Relaxed point defects in Zn2Sn2AsP3 (C2)

Each is one defect in a periodic cell, named by the atoms that it adds and removes. Nearby atoms may have rearranged, and its site needn't be the most stable one. Unless it was free, the lattice is the bulk crystal's, which may come from another functional.

One P vacancy (As6P17Sn12Zn12, charge -3), relaxed in r2SCAN:
47
Lattice="-6.3905 -8.5428 0.0047 6.3905 -8.5428 -0.0047 -5.0962 0 10.2175" pbc="T T T"
As 0.018 -4.396 0.03
As -0.07 -10.216 0.09
As 0.048 -15.641 0.173
Zn 4.401 -8.409 0.645
Zn -1.977 -5.71 0.691
Zn -2.023 -11.717 0.779
P -3.754 -10.02 1.188
P -3.751 -4.231 1.179
P 2.635 -6.962 1.295
Sn 0.703 -8.487 1.935
Sn 0.596 -2.767 1.986
Sn 0.313 -13.557 2.052
P -1.272 -7.026 2.552
P -1.274 -1.175 2.553
Sn -2.851 -13.541 3.051
Sn -3.146 -2.767 3.119
Sn -3.246 -8.486 3.168
P -5.181 -6.965 3.813
P 1.204 -10.023 3.916
P 1.207 -4.23 3.925
Zn -0.532 -11.72 4.32
Zn -0.568 -5.71 4.413
Zn -6.952 -8.409 4.462
As -2.596 -15.636 4.926
As -2.477 -10.213 5.014
As -2.564 -4.397 5.073
Zn 1.901 -8.538 5.696
Zn -4.551 -11.403 5.757
Zn -4.541 -5.774 5.752
P -6.336 -9.895 6.278
P 0.072 -7.097 6.267
P -6.313 -4.276 6.351
Sn -1.93 -14.234 7.003
Sn -1.896 -8.545 6.983
Sn -1.921 -2.781 7.006
P -3.821 -12.664 7.66
P -3.822 -7.028 7.663
P -3.82 -1.217 7.66
Sn -5.712 -14.233 8.316
Sn -5.748 -8.546 8.339
Sn -5.721 -2.781 8.313
P -1.305 -9.895 9.043
P -1.33 -4.278 8.968
P -7.713 -7.096 9.054
Zn -3.091 -11.403 9.564
Zn -9.543 -8.537 9.624
Zn -3.102 -5.774 9.572

One P vacancy (As6P17Sn12Zn12, charge +1), relaxed in r2SCAN:
47
Lattice="-6.3905 -8.5428 0.0047 6.3905 -8.5428 -0.0047 -5.0962 0 10.2175" pbc="T T T"
Zn 4.408 -8.496 0.626
Zn -1.929 -11.413 0.68
Zn -1.936 -5.653 0.681
P 2.607 -12.778 1.146
P -3.74 -9.923 1.219
P 2.59 -7.071 1.172
Sn 0.602 -8.461 1.928
Sn 0.679 -2.786 1.918
Sn 0.82 -14.351 2.016
P -1.147 -12.744 2.545
P -1.301 -6.937 2.55
P -1.264 -1.266 2.498
Sn -3.152 -14.153 3.132
Sn -3.436 -8.219 3.119
Sn -3.215 -2.772 3.128
P -5.134 -12.781 3.916
P 1.238 -9.889 3.917
Zn -0.618 -11.311 4.347
Zn -0.527 -5.732 4.415
Zn -7.287 -8.832 4.567
As -2.638 -9.969 4.999
As -2.548 -15.734 5.106
As -2.531 -4.403 5.05
Zn -4.485 -11.393 5.733
Zn 1.867 -8.533 5.768
Zn -4.47 -5.379 6.086
P -0.026 -12.676 6.257
P -6.308 -9.97 6.329
P 0.07 -7.068 6.292
Sn -1.908 -8.481 6.993
Sn -1.903 -14.172 7.073
Sn -1.919 -2.817 7.054
P -3.809 -12.634 7.643
P -3.834 -6.972 7.645
P -3.803 -1.255 7.644
Sn -5.709 -14.162 8.296
Sn -5.755 -8.468 8.302
Sn -5.734 -2.736 8.289
P -1.325 -9.904 9.021
P -7.692 -12.789 9.054
P -7.698 -7.067 9.067
Zn -3.116 -11.381 9.515
Zn -3.108 -5.703 9.541
Zn -9.473 -8.597 9.557
As -5.051 -15.812 10.214
As -5.08 -10.092 10.211
As -5.073 -4.374 10.186

One P vacancy (As6P17Sn12Zn12, charge -1), loosely relaxed in r2SCAN:
47
Lattice="-6.3905 -8.5428 0.0047 6.3905 -8.5428 -0.0047 -5.0962 0 10.2175" pbc="T T T"
As 0.002 -10.168 0.058
As 0.022 -15.64 0.174
Zn -2.109 -11.318 0.507
Zn 4.427 -8.476 0.643
Zn -1.945 -5.712 0.64
P -3.848 -9.94 1.203
P 2.608 -7.068 1.212
P -3.722 -4.274 1.179
Sn 0.662 -8.465 1.942
Sn 0.582 -2.809 1.982
Sn 0.462 -13.785 2.159
P -1.273 -6.97 2.554
P -1.271 -1.216 2.553
Sn -3.007 -13.784 2.947
Sn -3.127 -2.808 3.121
Sn -3.208 -8.465 3.162
P 1.301 -9.943 3.899
P -5.154 -7.068 3.896
P 1.175 -4.275 3.926
Zn -6.972 -8.476 4.463
Zn -0.603 -5.712 4.467
Zn -0.44 -11.325 4.582
As -2.569 -15.641 4.93
As -2.548 -10.171 5.044
As -2.587 -4.399 5.124
Zn -4.584 -11.44 5.747
Zn 1.929 -8.49 5.713
Zn -4.531 -5.783 5.764
P -6.356 -9.929 6.287
P 0.063 -7.107 6.295
P -6.324 -4.293 6.3
Sn -1.944 -14.224 6.997
Sn -1.891 -8.547 7.017
Sn -1.93 -2.781 7.046
P -3.821 -12.662 7.661
P -3.82 -7.04 7.661
P -3.822 -1.212 7.66
Sn -5.699 -14.224 8.324
Sn -5.751 -8.544 8.304
Sn -5.713 -2.782 8.274
P -1.285 -9.929 9.036
P -7.705 -7.105 9.027
P -1.321 -4.295 9.018
Zn -3.06 -11.44 9.575
Zn -9.573 -8.488 9.605
Zn -3.114 -5.783 9.561
As -5.059 -4.4 10.198

One As vacancy (As5P18Sn12Zn12, charge -3), loosely relaxed in r2SCAN:
47
Lattice="-6.3905 -8.5428 0.0047 6.3905 -8.5428 -0.0047 -5.0962 0 10.2175" pbc="T T T"
As 0.021 -10.055 0.015
Zn -1.937 -11.469 0.705
Zn -2.085 -5.594 0.678
Zn 4.555 -8.291 0.838
Sn 0.338 -15.187 1.195
P 2.367 -12.907 1.161
P -3.735 -9.939 1.236
P 2.556 -7.038 1.188
Sn 0.638 -2.758 1.933
Sn 0.589 -8.422 1.968
P -1.053 -12.916 2.372
P -1.341 -6.898 2.571
P -1.296 -1.287 2.6
Sn -3.259 -2.852 3.042
Sn -3.126 -14.1 3.127
Sn -3.233 -8.459 3.249
P -5.213 -7.068 3.825
P -5.137 -12.746 3.92
P 1.253 -9.907 3.93
Zn -0.499 -11.507 4.273
Zn -6.921 -8.543 4.482
Zn -0.599 -5.633 4.47
As -2.549 -15.746 5.094
As -2.454 -10.135 5.086
As -2.597 -4.3 5.121
Zn -4.549 -5.712 5.688
Zn -4.508 -11.362 5.775
Zn 1.833 -8.477 5.796
P 0.07 -12.736 6.284
P -6.34 -9.909 6.331
P 0.075 -6.973 6.318
Sn -1.938 -14.102 7.039
Sn -1.831 -8.46 7.029
Sn -1.97 -2.688 7.106
P -3.785 -6.943 7.605
P -3.832 -12.581 7.671
P -3.854 -1.076 7.799
Sn -5.705 -8.436 8.295
Sn -5.734 -2.699 8.296
Sn -5.646 -14.26 8.551
P -7.703 -12.723 9.007
P -7.67 -7.015 9.025
P -1.221 -9.764 9.13
Zn -3.095 -5.656 9.514
Zn -3.013 -11.368 9.602
Zn -9.503 -8.32 9.803
As -5.119 -4.374 10.207

One As vacancy (As5P18Sn12Zn12, charge +1), relaxed in r2SCAN:
47
Lattice="-6.3905 -8.5428 0.0047 6.3905 -8.5428 -0.0047 -5.0962 0 10.2175" pbc="T T T"
Zn -2.02 -11.35 0.664
Zn -2.009 -5.66 0.709
Zn 4.152 -8.726 0.762
P 2.559 -12.768 1.149
P -3.829 -9.887 1.216
P 2.592 -7.039 1.163
Sn 0.524 -14.242 1.626
Sn 0.613 -8.452 1.937
Sn 0.619 -2.799 1.93
P -1.257 -12.645 2.5
P -1.269 -6.913 2.611
P -1.278 -1.269 2.582
Sn -3.171 -14.137 3.171
Sn -3.207 -8.431 3.194
Sn -3.237 -2.797 3.175
P -5.215 -7.027 3.787
P -5.138 -12.75 3.947
P 1.222 -9.896 3.928
Zn -0.561 -11.378 4.407
Zn -6.944 -8.498 4.451
Zn -0.525 -5.672 4.52
As -2.547 -15.762 5.106
As -2.547 -10.089 5.104
As -2.548 -4.395 5.107
Zn -4.571 -5.67 5.695
Zn -4.534 -11.377 5.798
Zn 1.85 -8.5 5.76
P 0.041 -12.747 6.262
P -6.318 -9.897 6.282
P 0.121 -7.03 6.426
Sn -1.924 -14.136 7.039
Sn -1.889 -8.431 7.016
Sn -1.86 -2.796 7.037
P -3.827 -6.914 7.602
P -3.818 -1.267 7.632
P -3.84 -12.646 7.706
Sn -5.71 -8.453 8.274
Sn -5.715 -2.799 8.281
Sn -5.619 -14.241 8.585
P -1.266 -9.887 8.994
P -7.687 -7.035 9.048
P -7.656 -12.771 9.06
Zn -3.076 -11.351 9.541
Zn -9.25 -8.718 9.45
Zn -3.089 -5.662 9.505
As -5.095 -10.065 10.214
As -5.096 -4.416 10.215

One As vacancy (As5P18Sn12Zn12, charge -1), relaxed in r2SCAN:
47
Lattice="-6.3905 -8.5428 0.0047 6.3905 -8.5428 -0.0047 -5.0962 0 10.2175" pbc="T T T"
Zn -1.977 -11.412 0.69
Zn 4.186 -8.681 0.718
Zn -2.033 -5.613 0.667
P 2.537 -12.76 1.178
P -3.782 -9.89 1.226
P 2.6 -7.015 1.179
Sn 0.606 -14.496 1.668
Sn 0.617 -8.438 1.929
Sn 0.637 -2.758 1.928
P -1.17 -12.712 2.503
P -1.309 -6.917 2.522
P -1.246 -1.199 2.567
Sn -3.21 -2.768 3.13
Sn -3.135 -14.11 3.174
Sn -3.206 -8.432 3.24
P -5.146 -12.744 3.918
P 1.237 -9.891 3.908
P -5.12 -7 3.983
Zn -0.546 -11.408 4.386
Zn -0.588 -5.655 4.399
Zn -6.895 -8.473 4.48
As -2.548 -15.755 5.106
As -2.546 -10.122 5.105
As -2.549 -4.327 5.108
Zn 1.797 -8.471 5.73
Zn -4.547 -11.408 5.821
Zn -4.51 -5.658 5.813
P 0.023 -6.998 6.229
P 0.051 -12.744 6.292
P -6.332 -9.893 6.303
Sn -1.962 -14.107 7.036
Sn -1.889 -8.433 6.972
Sn -1.886 -2.766 7.084
P -3.853 -1.2 7.642
P -3.929 -12.71 7.707
P -3.788 -6.921 7.689
Sn -5.714 -8.441 8.283
Sn -5.733 -2.759 8.283
Sn -5.699 -14.499 8.545
P -7.629 -12.761 9.032
P -1.315 -9.891 8.987
P -7.697 -7.015 9.028
Zn -3.121 -11.412 9.521
Zn -9.283 -8.681 9.49
Zn -3.061 -5.614 9.538
As -5.097 -10.06 10.215
As -5.094 -4.374 10.214

One As vacancy (As5P18Sn12Zn12, charge -4, atomic moments summing to 0.5 μB), loosely relaxed in r2SCAN:
47
Lattice="-6.3905 -8.5428 0.0047 6.3905 -8.5428 -0.0047 -5.0962 0 10.2175" pbc="T T T"
As 0.021 -10.06 0.016
As -0.021 -4.373 0.009
Zn -1.943 -11.466 0.735
Zn -2.105 -5.587 0.674
Zn 4.611 -8.311 0.776
Sn 0.334 -15.138 1.077
P 2.372 -12.877 1.193
P -3.737 -9.935 1.215
P 2.597 -7.046 1.197
Sn 0.643 -2.741 1.945
Sn 0.609 -8.425 1.967
P -1.083 -12.865 2.441
P -1.34 -6.917 2.545
P -1.255 -1.238 2.619
Sn -3.216 -2.818 3.029
Sn -3.122 -14.083 3.146
Sn -3.245 -8.457 3.234
P -5.193 -7.03 3.802
P -5.159 -12.751 3.927
P 1.261 -9.913 3.933
Zn -0.524 -11.481 4.303
Zn -0.616 -5.65 4.443
Zn -6.878 -8.504 4.494
As -2.54 -15.745 5.103
As -2.473 -10.111 5.103
As -2.592 -4.313 5.102
Zn -4.543 -5.721 5.689
Zn -4.513 -11.366 5.783
Zn 1.835 -8.485 5.791
P 0.073 -12.741 6.294
P -6.333 -9.902 6.338
P 0.071 -6.981 6.285
Sn -1.839 -8.45 7.038
Sn -1.936 -14.111 7.055
Sn -1.953 -2.725 7.094
P -3.79 -6.93 7.634
P -3.845 -12.607 7.671
P -3.842 -1.112 7.773
Sn -5.721 -8.422 8.312
Sn -5.729 -2.712 8.301
Sn -5.634 -14.326 8.552
P -7.674 -12.74 9.019
P -7.72 -7.04 9.044
P -1.241 -9.802 9.124
Zn -3.086 -5.647 9.539
Zn -3.028 -11.395 9.596
Zn -9.618 -8.34 9.77

One Zn vacancy (As6P18Sn12Zn11, charge -2), relaxed in r2SCAN:
47
Lattice="-6.3905 -8.5428 0.0047 6.3905 -8.5428 -0.0047 -5.0962 0 10.2175" pbc="T T T"
As 0 -15.776 0.012
As 0.018 -4.364 0.006
Zn -1.972 -5.683 0.649
Zn -1.987 -11.394 0.676
Zn 4.424 -8.584 0.726
P 2.599 -12.774 1.168
P -3.786 -9.915 1.2
P 2.606 -7.072 1.189
Sn 0.642 -8.479 1.944
Sn 0.66 -14.195 1.991
Sn 0.581 -2.713 1.959
P -1.278 -12.659 2.552
P -1.263 -6.936 2.553
P -1.253 -1.16 2.694
Sn -3.134 -2.749 3.132
Sn -3.185 -14.195 3.238
Sn -3.231 -8.41 3.186
P -5.15 -12.737 3.931
P 1.26 -9.922 3.933
P -5.289 -7.181 3.939
Zn -0.566 -11.382 4.431
Zn -0.565 -5.661 4.449
As -2.314 -15.889 5.012
As -2.559 -10.068 5.098
As -2.57 -4.382 5.102
Zn 1.98 -8.464 5.735
Zn -4.564 -5.736 5.694
Zn -4.604 -11.318 5.801
P -6.401 -9.814 6.205
P 0.044 -12.774 6.282
P 0.091 -7.067 6.282
Sn -1.939 -14.222 6.976
Sn -1.895 -8.467 7.038
Sn -1.858 -2.756 7.025
P -3.821 -12.645 7.637
P -3.828 -6.95 7.644
P -3.805 -1.254 7.647
Sn -5.745 -8.512 8.241
Sn -5.724 -14.164 8.292
Sn -5.72 -2.78 8.262
P -7.704 -12.773 9.034
P -1.297 -9.919 9.037
P -7.693 -7.07 9.026
Zn -3.109 -11.401 9.532
Zn -3.114 -5.707 9.547
Zn -9.5 -8.543 9.556
As -5.092 -10.086 10.216

One Sn vacancy (As6P18Sn11Zn12, charge -4), loosely relaxed in r2SCAN:
47
Lattice="-6.3905 -8.5428 0.0047 6.3905 -8.5428 -0.0047 -5.0962 0 10.2175" pbc="T T T"
As -0.005 -10.088 0.01
As -0.012 -4.399 0.012
As 0.111 -15.488 0.304
Zn 4.587 -8.443 0.604
Zn -2.122 -5.583 0.695
Zn -1.984 -11.437 0.804
P 2.367 -12.871 1.24
P -3.79 -9.902 1.19
P 2.632 -7.08 1.204
Sn 0.631 -8.453 1.946
Sn 0.634 -2.749 1.942
P -1.067 -12.834 2.446
P -1.318 -6.955 2.536
P -1.261 -1.22 2.569
Sn -3.191 -2.821 3.011
Sn -3.079 -14.059 3.129
Sn -3.301 -8.422 3.229
P -5.209 -6.962 3.748
P -5.158 -12.773 3.919
P 1.264 -9.934 3.907
Zn -0.56 -11.481 4.287
Zn -0.603 -5.677 4.417
Zn -6.848 -8.468 4.451
As -2.546 -15.757 5.077
As -2.494 -10.114 5.077
As -2.588 -4.36 5.077
Zn 1.855 -8.529 5.75
Zn -4.558 -5.81 5.684
Zn -4.512 -11.379 5.769
P 0.062 -12.787 6.265
P -6.336 -9.911 6.309
P 0.045 -7.049 6.273
Sn -1.928 -14.163 7.04
Sn -1.902 -8.495 7.03
Sn -1.912 -2.797 7.043
P -3.845 -12.646 7.67
P -3.812 -6.948 7.672
P -3.824 -1.242 7.672
Sn -5.75 -8.458 8.311
Sn -5.736 -2.791 8.267
Sn -5.694 -14.273 8.394
P -7.673 -12.763 9.043
P -1.297 -9.914 9.048
P -7.739 -7.063 9.051
Zn -3.057 -11.453 9.627
Zn -9.683 -8.454 9.619
Zn -3.081 -5.691 9.576

One Sn vacancy (As6P18Sn11Zn12, charge -3, atomic moments summing to 0.6 μB), loosely relaxed in r2SCAN:
47
Lattice="-6.3905 -8.5428 0.0047 6.3905 -8.5428 -0.0047 -5.0962 0 10.2175" pbc="T T T"
As 0.005 -10.085 0.013
As -0.018 -4.4 0.004
As 0.071 -15.555 0.288
Zn 4.511 -8.451 0.662
Zn -2.116 -5.582 0.703
Zn -1.974 -11.431 0.795
P 2.358 -12.883 1.231
P -3.776 -9.905 1.207
P 2.595 -7.067 1.191
Sn 0.635 -2.756 1.937
Sn 0.615 -8.452 1.954
P -1.059 -12.868 2.403
P -1.312 -6.939 2.566
P -1.276 -1.247 2.574
Sn -3.213 -2.835 3.022
Sn -3.093 -14.073 3.121
Sn -3.283 -8.427 3.244
P -5.222 -6.985 3.702
P -5.15 -12.77 3.921
P 1.254 -9.937 3.914
Zn -0.539 -11.498 4.281
Zn -6.854 -8.483 4.441
Zn -0.591 -5.67 4.455
As -2.543 -15.765 5.069
As -2.479 -10.139 5.074
As -2.591 -4.358 5.085
Zn -4.57 -5.791 5.641
Zn -4.513 -11.375 5.768
Zn 1.858 -8.516 5.752
P 0.058 -12.796 6.258
P -6.335 -9.91 6.304
P 0.065 -7.044 6.323
Sn -1.931 -14.17 7.034
Sn -1.893 -8.495 7.024
Sn -1.921 -2.772 7.048
P -3.818 -6.953 7.621
P -3.823 -12.624 7.677
P -3.835 -1.21 7.688
Sn -5.735 -8.467 8.305
Sn -5.731 -2.787 8.262
Sn -5.7 -14.192 8.409
P -1.275 -9.893 9.048
P -7.707 -7.052 9.048
P -7.707 -12.749 9.052
Zn -3.109 -5.7 9.54
Zn -3.032 -11.434 9.64
Zn -9.591 -8.456 9.643

One interstitial P atom (As6P19Sn12Zn12, charge +1), loosely relaxed in r2SCAN:
49
Lattice="-6.3905 -8.5428 0.0047 6.3905 -8.5428 -0.0047 -5.0962 0 10.2175" pbc="T T T"
As 0.006 -10.072 0.043
As 0.315 -15.748 0.116
Zn 3.601 -8.406 0.275
Zn -1.93 -11.413 0.683
Zn -1.985 -5.673 0.709
P 2.158 -6.861 1.145
P 2.702 -12.643 1.187
P -3.698 -9.936 1.197
P -1.152 -16.477 1.758
Sn 0.818 -2.875 1.937
Sn 0.782 -14.027 2.044
Sn 0.472 -8.471 2.01
P -1.242 -12.648 2.57
P -1.368 -6.915 2.623
P -0.935 -1.278 2.806
Sn -3.097 -14.275 3.142
Sn -3.24 -8.461 3.202
Sn -3.118 -2.638 3.16
P -5.064 -12.834 3.958
P 1.249 -9.879 3.952
P -5.112 -7 4.009
Zn -0.559 -11.366 4.455
Zn -0.545 -5.65 4.457
Zn -6.822 -8.484 4.717
As -2.595 -10.122 5.068
As -2.503 -4.292 5.085
As -2.509 -15.809 5.162
Zn -4.534 -11.458 5.817
Zn 1.869 -8.512 5.792
Zn -4.506 -5.565 5.78
P 0.044 -12.709 6.317
P 0.038 -7.08 6.283
P -6.255 -9.943 6.44
Sn -1.989 -8.432 6.908
Sn -1.895 -14.161 7.072
Sn -1.879 -2.766 7.081
P -3.837 -6.889 7.615
P -3.867 -12.731 7.716
P -3.805 -1.237 7.664
Sn -5.799 -14.249 8.326
Sn -5.763 -2.682 8.288
Sn -5.687 -8.432 8.356
P -1.469 -9.932 8.85
P -7.717 -12.778 9.079
P -7.666 -7.048 9.073
Zn -3.235 -5.544 9.427
Zn -3.179 -11.42 9.54
Zn -9.338 -8.656 9.526
As -5.174 -4.305 10.196

One interstitial P atom (As6P19Sn12Zn12, charge +3), loosely relaxed in r2SCAN:
49
Lattice="-6.3905 -8.5428 0.0047 6.3905 -8.5428 -0.0047 -5.0962 0 10.2175" pbc="T T T"
As 0.035 -10.088 0.002
As 0.172 -15.726 0.154
Zn 4.167 -8.66 0.488
Zn -1.938 -11.386 0.624
Zn -1.936 -5.713 0.685
P -3.72 -9.945 1.124
P 2.562 -7.071 1.133
P -3.542 -4.019 1.145
Sn 0.818 -13.778 1.847
Sn 0.605 -8.466 1.93
Sn 0.783 -2.84 1.885
P -1.161 -1.243 2.441
P -0.705 -16.166 2.468
P -1.256 -12.563 2.543
P -1.288 -6.941 2.579
Sn -3.115 -14.184 3.117
Sn -3.161 -8.533 3.11
Sn -3.221 -2.661 3.272
P -5.22 -7.082 3.708
P -5.101 -12.791 3.917
P 1.184 -9.867 3.951
Zn -0.528 -5.665 4.418
Zn -0.602 -11.347 4.457
Zn -7.07 -8.57 4.884
As -2.606 -10.101 5.095
As -2.559 -4.414 5.063
As -2.634 -15.74 5.16
Zn -4.506 -11.489 5.801
Zn 1.802 -8.542 5.805
Zn -4.605 -5.65 5.78
P 0.002 -12.761 6.258
P 0.044 -7.045 6.288
P -6.303 -10.057 6.402
Sn -1.944 -8.436 6.949
Sn -1.916 -14.164 7.104
Sn -1.962 -2.842 7.075
P -3.868 -6.948 7.594
P -3.829 -1.257 7.648
P -3.839 -12.691 7.742
Sn -5.702 -2.811 8.245
Sn -5.812 -14.179 8.298
Sn -5.735 -8.481 8.321
P -1.297 -9.941 8.861
P -7.7 -7.078 9.067
P -1.354 -4.254 9.073
Zn -3.092 -11.324 9.512
Zn -9.447 -8.609 9.527
Zn -3.151 -5.72 9.494
As -5.094 -4.405 10.199

One interstitial P atom (As6P19Sn12Zn12, charge -1), loosely relaxed in r2SCAN:
49
Lattice="-6.3905 -8.5428 0.0047 6.3905 -8.5428 -0.0047 -5.0962 0 10.2175" pbc="T T T"
P 2.417 -13.218 0.611
Zn -1.901 -5.745 0.637
Zn 4.173 -8.664 0.683
Zn -1.876 -11.36 0.771
P -3.787 -9.974 1.237
P 2.554 -7.064 1.232
Sn 0.64 -14.501 1.823
P 1.764 -11.532 1.787
Sn 0.664 -8.496 1.984
Sn 0.573 -2.794 1.969
P -0.319 -12.252 2.399
P -1.302 -6.968 2.561
P -1.302 -1.211 2.59
Sn -2.972 -13.891 3.019
Sn -3.179 -8.514 3.202
Sn -3.179 -2.484 3.683
P 1.198 -4.289 3.854
P -5.133 -7.123 3.975
P 1.194 -9.61 4.237
Zn -0.573 -5.72 4.431
Zn -7.023 -8.483 4.472
Zn -0.447 -11.294 4.562
As -2.578 -15.648 5.027
As -2.577 -10.172 5.105
As -2.512 -4.395 5.247
Zn -4.678 -11.399 5.632
Zn -4.554 -5.65 5.76
Zn 1.895 -8.257 5.989
P 0.027 -12.767 6.332
P -6.428 -9.925 6.266
P -0.067 -7.021 6.368
Sn -1.988 -14.148 7.014
Sn -1.989 -8.524 7.041
Sn -1.908 -2.806 7.205
P -4.007 -12.694 7.471
P -3.863 -6.939 7.621
P -3.833 -1.255 7.71
Sn -5.833 -8.414 8.187
Sn -5.776 -2.77 8.305
Sn -5.831 -14.183 8.359
P -1.436 -10.008 9.016
P -7.777 -7.066 9.001
P -7.729 -12.773 9.23
Zn -3.311 -11.417 9.264
Zn -9.516 -8.589 9.608
Zn -3.146 -5.771 9.573
As -5.286 -16.015 10.145
As -5.155 -9.948 10.1
As -5.093 -4.381 10.209

One interstitial P atom (As6P19Sn12Zn12, charge -3), loosely relaxed in r2SCAN:
49
Lattice="-6.3905 -8.5428 0.0047 6.3905 -8.5428 -0.0047 -5.0962 0 10.2175" pbc="T T T"
As -0.098 -15.783 0.029
As -0.022 -10.177 0.004
Zn 4.36 -8.632 0.633
Zn -2.085 -5.778 0.552
Zn -2.013 -11.403 0.758
P 2.474 -12.858 0.978
P 2.592 -7.078 1.115
P -3.755 -9.878 1.228
Sn 0.592 -14.146 1.911
Sn 0.642 -8.496 1.876
Sn 0.597 -2.701 1.874
P -1.281 -6.94 2.507
P -1.371 -1.308 2.537
P -1.324 -12.649 2.615
Sn -2.417 -3.744 3.058
Sn -3.2 -14.236 3.174
Sn -3.203 -8.441 3.204
P 1.241 -4.235 3.833
P -5.226 -7.093 3.901
P 0.881 -9.579 4.095
Zn -0.823 -11.202 4.392
Zn -7.052 -8.58 4.39
Zn -0.414 -5.804 4.421
P -4.019 -2.562 4.681
As -2.547 -15.743 5.168
As -2.766 -10.041 5.202
Zn -4.519 -5.824 5.737
P -5.591 -3.743 5.734
Zn -4.696 -11.476 5.775
As -2.25 -4.981 5.774
Zn 1.909 -8.44 5.989
P -6.448 -9.972 6.255
P 0.076 -7.095 6.407
Sn -1.685 -13.955 6.986
Sn -2.046 -2.788 7.033
Sn -1.957 -8.436 7.086
P -3.903 -12.737 7.579
P -3.95 -6.999 7.71
P -3.807 -1.171 7.851
Sn -5.71 -2.777 8.137
Sn -5.828 -8.583 8.291
Sn -5.842 -14.11 8.359
P -7.742 -7.115 8.944
P -1.351 -9.996 8.974
P -7.769 -12.688 9.145
Zn -3.193 -11.458 9.405
Zn -3.171 -5.643 9.534
Zn -9.52 -8.449 9.688
As -5.188 -4.367 10.168

One interstitial P atom (As6P19Sn12Zn12, charge +2, atomic moments summing to 0.5 μB), loosely relaxed in r2SCAN:
49
Lattice="-6.3905 -8.5428 0.0047 6.3905 -8.5428 -0.0047 -5.0962 0 10.2175" pbc="T T T"
As 0.019 -10.077 0.015
As 0.06 -15.753 0.054
Zn 4.24 -8.606 0.484
Zn -1.962 -11.373 0.641
Zn -1.951 -5.697 0.665
P 2.784 -12.597 1.133
P -3.742 -9.917 1.133
P 2.572 -7.086 1.136
Sn 0.767 -13.86 1.821
Sn 0.608 -8.456 1.94
Sn 0.78 -2.849 1.892
P -1.26 -12.576 2.546
P -6.967 -7.742 2.487
P -1.16 -1.29 2.479
P -1.287 -6.926 2.558
Sn -3.087 -14.225 3.126
Sn -3.154 -8.508 3.126
Sn -3.234 -2.694 3.256
P -5.173 -7.071 3.784
P -5.081 -12.813 3.903
P 1.186 -9.871 3.953
Zn -0.535 -5.661 4.408
Zn -0.591 -11.361 4.458
Zn -7.064 -8.569 4.869
As -2.583 -10.083 5.091
As -2.56 -4.413 5.078
As -2.63 -15.75 5.192
Zn -4.5 -11.46 5.753
Zn 1.787 -8.532 5.806
Zn -4.593 -5.669 5.777
P 0.02 -12.763 6.27
P 0.029 -7.034 6.272
P -6.305 -10.051 6.405
Sn -1.941 -8.434 6.973
Sn -1.923 -14.145 7.101
Sn -1.969 -2.829 7.08
P -3.863 -6.946 7.618
P -3.833 -12.639 7.693
P -3.838 -1.245 7.655
Sn -5.775 -14.146 8.264
Sn -5.738 -8.476 8.322
Sn -5.715 -2.795 8.254
P -1.316 -9.937 8.898
P -7.729 -12.783 9.07
P -7.708 -7.072 9.058
Zn -3.116 -11.327 9.509
Zn -9.486 -8.563 9.536
Zn -3.128 -5.712 9.511
As -5.089 -4.404 10.193

One interstitial P atom (As6P19Sn12Zn12, charge -2, atomic moments summing to 0.5 μB), loosely relaxed in r2SCAN:
49
Lattice="-6.3905 -8.5428 0.0047 6.3905 -8.5428 -0.0047 -5.0962 0 10.2175" pbc="T T T"
As -0.085 -15.815 0.051
Zn 4.36 -8.654 0.637
Zn -2.061 -5.779 0.584
Zn -2.003 -11.402 0.71
P 2.484 -12.883 0.986
P 2.604 -7.102 1.127
P -3.747 -9.903 1.236
Sn 0.591 -14.179 1.941
Sn 0.617 -8.473 1.854
Sn 0.637 -2.761 1.88
P -1.296 -6.938 2.531
P -1.296 -1.311 2.54
P -1.324 -12.664 2.571
Sn -2.612 -3.507 3.045
Sn -3.181 -14.254 3.175
Sn -3.206 -8.462 3.213
P 1.255 -4.277 3.849
P -5.201 -7.092 3.933
P 0.694 -9.489 4.101
Zn -0.894 -11.247 4.374
Zn -7.019 -8.594 4.428
Zn -0.344 -5.898 4.449
P 2.235 -10.915 4.676
As -2.525 -15.764 5.168
As -2.804 -10.061 5.214
As -2.256 -4.781 5.415
Zn -4.456 -5.773 5.745
P -5.622 -3.711 5.734
Zn -4.702 -11.515 5.802
Zn 1.94 -8.449 6.003
P -6.429 -9.991 6.279
P 0.086 -7.114 6.436
Sn -1.667 -13.981 6.998
Sn -1.957 -8.463 7.08
Sn -2.008 -2.81 7.064
P -3.88 -12.76 7.603
P -3.923 -6.991 7.704
P -3.781 -1.196 7.86
Sn -5.704 -2.777 8.142
Sn -5.821 -8.559 8.28
Sn -5.813 -14.136 8.379
P -1.339 -10.005 8.983
P -7.736 -7.117 8.973
P -7.774 -12.739 9.125
Zn -3.181 -11.449 9.408
Zn -3.182 -5.677 9.556
Zn -9.507 -8.475 9.703
As -5.108 -10.157 10.197
As -5.186 -4.382 10.166
